Relaxed structures: NaLiCdO2

Biaxial strain was applied to NaLiCdO2 in the (11-20) plane. Positive strain is tensile. Indices refer to the conventional cell of the ordered crystal (P3m1). The atoms and the rest of the lattice relaxed, so that the only stress is the imposed one.

NaLiCdO2 (P3m1), relaxed in PBEsol (our DFT code):
{"group": "P3m1", "cell": {"a": 3.379, "c": 6.248}, "sites": [["Cd", "1c", "2/3", "1/3", 0.6066], ["Li", "1b", "1/3", "2/3", 0.2815], ["Na", "1a", 0, 0, 0.0008], ["O", "1b", "1/3", "2/3", 0.7757], ["O", "1c", "2/3", "1/3", 0.26]]}

NaLiCdO2 (P3m1), relaxed in r2SCAN+D4 (our DFT code):
{"group": "P3m1", "cell": {"a": 3.372, "c": 6.21}, "sites": [["Cd", "1c", "2/3", "1/3", 0.6082], ["Li", "1b", "1/3", "2/3", 0.2756], ["Na", "1a", 0, 0, 0.002], ["O", "1b", "1/3", "2/3", 0.7797], ["O", "1c", "2/3", "1/3", 0.259]]}

NaLiCdO2 (P3m1), relaxed in TM (VASP):
{"group": "P3m1", "cell": {"a": 3.374, "c": 6.268}, "sites": [["Cd", "1c", "2/3", "1/3", 0.606], ["Li", "1b", "1/3", "2/3", 0.2767], ["Na", "1a", 0, 0, 0.0018], ["O", "1b", "1/3", "2/3", 0.7837], ["O", "1c", "2/3", "1/3", 0.2563]]}

NaLiCdO2 (P3m1), relaxed in AM05 (SIESTA):
{"group": "P3m1", "cell": {"a": 3.418, "c": 6.287}, "sites": [["Cd", "1c", "2/3", "1/3", 0.6073], ["Li", "1b", "1/3", "2/3", 0.2833], ["Na", "1a", 0, 0, 0.0006], ["O", "1b", "1/3", "2/3", 0.774], ["O", "1c", "2/3", "1/3", 0.2593]]}

NaLiCdO2 (P3m1), -3% biaxial strain in the (11-20) plane, relaxed in r2SCAN (our DFT code):
{"group": "Cm", "cell": {"a": 5.683, "b": 3.463, "c": 6.047, "beta": 90.0}, "sites": [["Cd", "2a", 0.1721, 0.5, 0.6105], ["Li", "2a", 0.3328, 0, 0.2717], ["Na", "2a", 0.4952, 0.5, 0.0042], ["O", "2a", 0.1701, 0.5, 0.2549], ["O", "2a", 0.3298, 0, 0.7833]]}

NaLiCdO2 (P3m1), -3% biaxial strain in the (11-20) plane, relaxed in PBEsol (our DFT code):
{"group": "Cm", "cell": {"a": 5.677, "b": 3.461, "c": 6.06, "beta": 90.0}, "sites": [["Cd", "2a", 0.1722, 0.5, 0.6087], ["Li", "2a", 0.3325, 0, 0.2772], ["Na", "2a", 0.4953, 0.5, 0.0032], ["O", "2a", 0.1703, 0.5, 0.255], ["O", "2a", 0.3298, 0, 0.7803]]}

NaLiCdO2 (P3m1), -3% biaxial strain in the (11-20) plane, relaxed in r2SCAN+D4 (our DFT code):
{"group": "Cm", "cell": {"a": 5.666, "b": 3.453, "c": 6.024, "beta": 90.0}, "sites": [["Cd", "2a", 0.1723, 0.5, 0.6105], ["Li", "2a", 0.3326, 0, 0.2707], ["Na", "2a", 0.4952, 0.5, 0.0044], ["O", "2a", 0.17, 0.5, 0.2543], ["O", "2a", 0.33, 0, 0.7846]]}

NaLiCdO2 (P3m1), -3% biaxial strain in the (11-20) plane, relaxed in AM05 (SIESTA):
{"group": "Cm", "cell": {"a": 5.743, "b": 3.495, "c": 6.098, "beta": 90.0}, "sites": [["Cd", "2a", 0.1717, 0.5, 0.6095], ["Li", "2a", 0.3324, 0, 0.2787], ["Na", "2a", 0.496, 0.5, 0.0032], ["O", "2a", 0.1702, 0.5, 0.2542], ["O", "2a", 0.3298, 0, 0.7789]]}

NaLiCdO2 (P3m1), -1.5% biaxial strain in the (11-20) plane, relaxed in r2SCAN (our DFT code):
{"group": "Cm", "cell": {"a": 5.771, "b": 3.422, "c": 6.141, "beta": 90.0}, "sites": [["Cd", "2a", 0.1691, 0.5, 0.6093], ["Li", "2a", 0.3333, 0, 0.2741], ["Na", "2a", 0.4974, 0.5, 0.003], ["O", "2a", 0.1687, 0.5, 0.2572], ["O", "2a", 0.3314, 0, 0.7809]]}

NaLiCdO2 (P3m1), -1.5% biaxial strain in the (11-20) plane, relaxed in PBEsol (our DFT code):
{"group": "Cm", "cell": {"a": 5.765, "b": 3.419, "c": 6.154, "beta": 90.0}, "sites": [["Cd", "2a", 0.1691, 0.5, 0.6076], ["Li", "2a", 0.3332, 0, 0.2793], ["Na", "2a", 0.4974, 0.5, 0.0021], ["O", "2a", 0.1688, 0.5, 0.2574], ["O", "2a", 0.3314, 0, 0.7781]]}

NaLiCdO2 (P3m1), -1.5% biaxial strain in the (11-20) plane, relaxed in r2SCAN+D4 (our DFT code):
{"group": "Cm", "cell": {"a": 5.754, "b": 3.411, "c": 6.117, "beta": 90.0}, "sites": [["Cd", "2a", 0.1691, 0.5, 0.6093], ["Li", "2a", 0.3333, 0, 0.2731], ["Na", "2a", 0.4974, 0.5, 0.0033], ["O", "2a", 0.1687, 0.5, 0.2565], ["O", "2a", 0.3315, 0, 0.7822]]}

NaLiCdO2 (P3m1), -1.5% biaxial strain in the (11-20) plane, relaxed in TM (VASP):
{"group": "Cm", "cell": {"a": 5.756, "b": 3.415, "c": 6.174, "beta": 90.0}, "sites": [["Cd", "2a", 0.1676, 0.5, 0.6076], ["Li", "2a", 0.3308, 0, 0.2744], ["Na", "2a", 0.0044, 0, 0.001], ["O", "2a", 0.1661, 0.5, 0.2547], ["O", "2a", 0.331, 0, 0.7868]]}

NaLiCdO2 (P3m1), -1.5% biaxial strain in the (11-20) plane, relaxed in AM05 (SIESTA):
{"group": "Cm", "cell": {"a": 5.832, "b": 3.455, "c": 6.192, "beta": 90.0}, "sites": [["Cd", "2a", 0.1688, 0.5, 0.6083], ["Li", "2a", 0.333, 0, 0.281], ["Na", "2a", 0.498, 0.5, 0.0019], ["O", "2a", 0.1687, 0.5, 0.2567], ["O", "2a", 0.3314, 0, 0.7766]]}

NaLiCdO2 (P3m1), +1.5% biaxial strain in the (11-20) plane, relaxed in r2SCAN (our DFT code):
{"group": "Cm", "cell": {"a": 5.947, "b": 3.347, "c": 6.328, "beta": 90.0}, "sites": [["Cd", "2a", 0.3352, 0, 0.3927], ["Li", "2a", 0.1672, 0.5, 0.7211], ["Na", "2a", 0.497, 0.5, 0.9997], ["O", "2a", 0.1646, 0.5, 0.2243], ["O", "2a", 0.336, 0, 0.7377]]}

NaLiCdO2 (P3m1), +1.5% biaxial strain in the (11-20) plane, relaxed in PBEsol (our DFT code):
{"group": "Cm", "cell": {"a": 5.941, "b": 3.342, "c": 6.341, "beta": 90.0}, "sites": [["Cd", "2a", 0.3353, 0, 0.3943], ["Li", "2a", 0.1671, 0.5, 0.7164], ["Na", "2a", 0.4969, 0.5, 0.0007], ["O", "2a", 0.1646, 0.5, 0.2268], ["O", "2a", 0.3361, 0, 0.7373]]}

NaLiCdO2 (P3m1), +1.5% biaxial strain in the (11-20) plane, relaxed in r2SCAN+D4 (our DFT code):
{"group": "Cm", "cell": {"a": 5.929, "b": 3.336, "c": 6.303, "beta": 90.0}, "sites": [["Cd", "2a", 0.3352, 0, 0.3927], ["Li", "2a", 0.1672, 0.5, 0.722], ["Na", "2a", 0.497, 0.5, 0.9994], ["O", "2a", 0.1646, 0.5, 0.223], ["O", "2a", 0.336, 0, 0.7384]]}

NaLiCdO2 (P3m1), +1.5% biaxial strain in the (11-20) plane, relaxed in TM (VASP):
{"group": "Cm", "cell": {"a": 5.931, "b": 3.332, "c": 6.362, "beta": 90.0}, "sites": [["Cd", "2a", 0.3378, 0, 0.3958], ["Li", "2a", 0.1666, 0.5, 0.7219], ["Na", "2a", 0.4928, 0.5, 0.9945], ["O", "2a", 0.1662, 0.5, 0.2204], ["O", "2a", 0.3366, 0, 0.743]]}

NaLiCdO2 (P3m1), +1.5% biaxial strain in the (11-20) plane, relaxed in AM05 (SIESTA):
{"group": "Cm", "cell": {"a": 6.01, "b": 3.382, "c": 6.381, "beta": 90.0}, "sites": [["Cd", "2a", 0.3353, 0, 0.3936], ["Li", "2a", 0.1666, 0.5, 0.7144], ["Na", "2a", 0.4977, 0.5, 0.0007], ["O", "2a", 0.1646, 0.5, 0.2287], ["O", "2a", 0.3358, 0, 0.7381]]}

NaLiCdO2 (P3m1), +3% biaxial strain in the (11-20) plane, relaxed in r2SCAN (our DFT code):
{"group": "Cm", "cell": {"a": 6.035, "b": 3.314, "c": 6.421, "beta": 90.0}, "sites": [["Cd", "2a", 0.3366, 0, 0.3935], ["Li", "2a", 0.1683, 0.5, 0.7188], ["Na", "2a", 0.4936, 0.5, 0.0014], ["O", "2a", 0.1624, 0.5, 0.2269], ["O", "2a", 0.3392, 0, 0.7349]]}

NaLiCdO2 (P3m1), +3% biaxial strain in the (11-20) plane, relaxed in PBEsol (our DFT code):
{"group": "Cm", "cell": {"a": 6.029, "b": 3.309, "c": 6.435, "beta": 90.0}, "sites": [["Cd", "2a", 0.3367, 0, 0.3951], ["Li", "2a", 0.1679, 0.5, 0.7143], ["Na", "2a", 0.4936, 0.5, 0.0023], ["O", "2a", 0.1626, 0.5, 0.2294], ["O", "2a", 0.3392, 0, 0.7343]]}

NaLiCdO2 (P3m1), +3% biaxial strain in the (11-20) plane, relaxed in r2SCAN+D4 (our DFT code):
{"group": "Cm", "cell": {"a": 6.016, "b": 3.303, "c": 6.396, "beta": 90.0}, "sites": [["Cd", "2a", 0.3367, 0, 0.3935], ["Li", "2a", 0.1681, 0.5, 0.7197], ["Na", "2a", 0.4936, 0.5, 0.0011], ["O", "2a", 0.1624, 0.5, 0.2257], ["O", "2a", 0.3391, 0, 0.7356]]}

NaLiCdO2 (P3m1), +3% biaxial strain in the (11-20) plane, relaxed in AM05 (SIESTA):
{"group": "Cm", "cell": {"a": 6.099, "b": 3.351, "c": 6.475, "beta": 90.0}, "sites": [["Cd", "2a", 0.3366, 0, 0.3943], ["Li", "2a", 0.1676, 0.5, 0.7123], ["Na", "2a", 0.4944, 0.5, 0.0023], ["O", "2a", 0.1626, 0.5, 0.2313], ["O", "2a", 0.3389, 0, 0.7352]]}

NaLiCdO2 (P3m1), +3% biaxial strain in the (11-20) plane, other dimensions held, relaxed in r2SCAN (our DFT code):
{"group": "Cm", "cell": {"a": 6.035, "b": 3.383, "c": 6.421, "beta": 90.0}, "sites": [["Cd", "2a", 0.3351, 0, 0.3925], ["Li", "2a", 0.1678, 0.5, 0.7176], ["Na", "2a", 0.4964, 0.5, 0.0013], ["O", "2a", 0.1639, 0.5, 0.2294], ["O", "2a", 0.3368, 0, 0.7346]]}

NaLiCdO2 (P3m1), +3% biaxial strain in the (11-20) plane, other dimensions held, relaxed in PBEsol (our DFT code):
{"group": "Cm", "cell": {"a": 6.029, "b": 3.379, "c": 6.435, "beta": 90.0}, "sites": [["Cd", "2a", 0.3352, 0, 0.3941], ["Li", "2a", 0.1676, 0.5, 0.713], ["Na", "2a", 0.4964, 0.5, 0.0022], ["O", "2a", 0.164, 0.5, 0.2321], ["O", "2a", 0.3368, 0, 0.734]]}

NaLiCdO2 (P3m1), +3% biaxial strain in the (11-20) plane, other dimensions held, relaxed in r2SCAN+D4 (our DFT code):
{"group": "Cm", "cell": {"a": 6.016, "b": 3.372, "c": 6.396, "beta": 90.0}, "sites": [["Cd", "2a", 0.3351, 0, 0.3925], ["Li", "2a", 0.1678, 0.5, 0.7185], ["Na", "2a", 0.4964, 0.5, 0.001], ["O", "2a", 0.164, 0.5, 0.2281], ["O", "2a", 0.3367, 0, 0.7354]]}

NaLiCdO2 (P3m1), +3% biaxial strain in the (11-20) plane, other dimensions held, relaxed in AM05 (SIESTA):
{"group": "Cm", "cell": {"a": 6.099, "b": 3.418, "c": 6.475, "beta": 90.0}, "sites": [["Cd", "2a", 0.3349, 0, 0.3935], ["Li", "2a", 0.1675, 0.5, 0.711], ["Na", "2a", 0.4973, 0.5, 0.0021], ["O", "2a", 0.1638, 0.5, 0.2339], ["O", "2a", 0.3366, 0, 0.735]]}
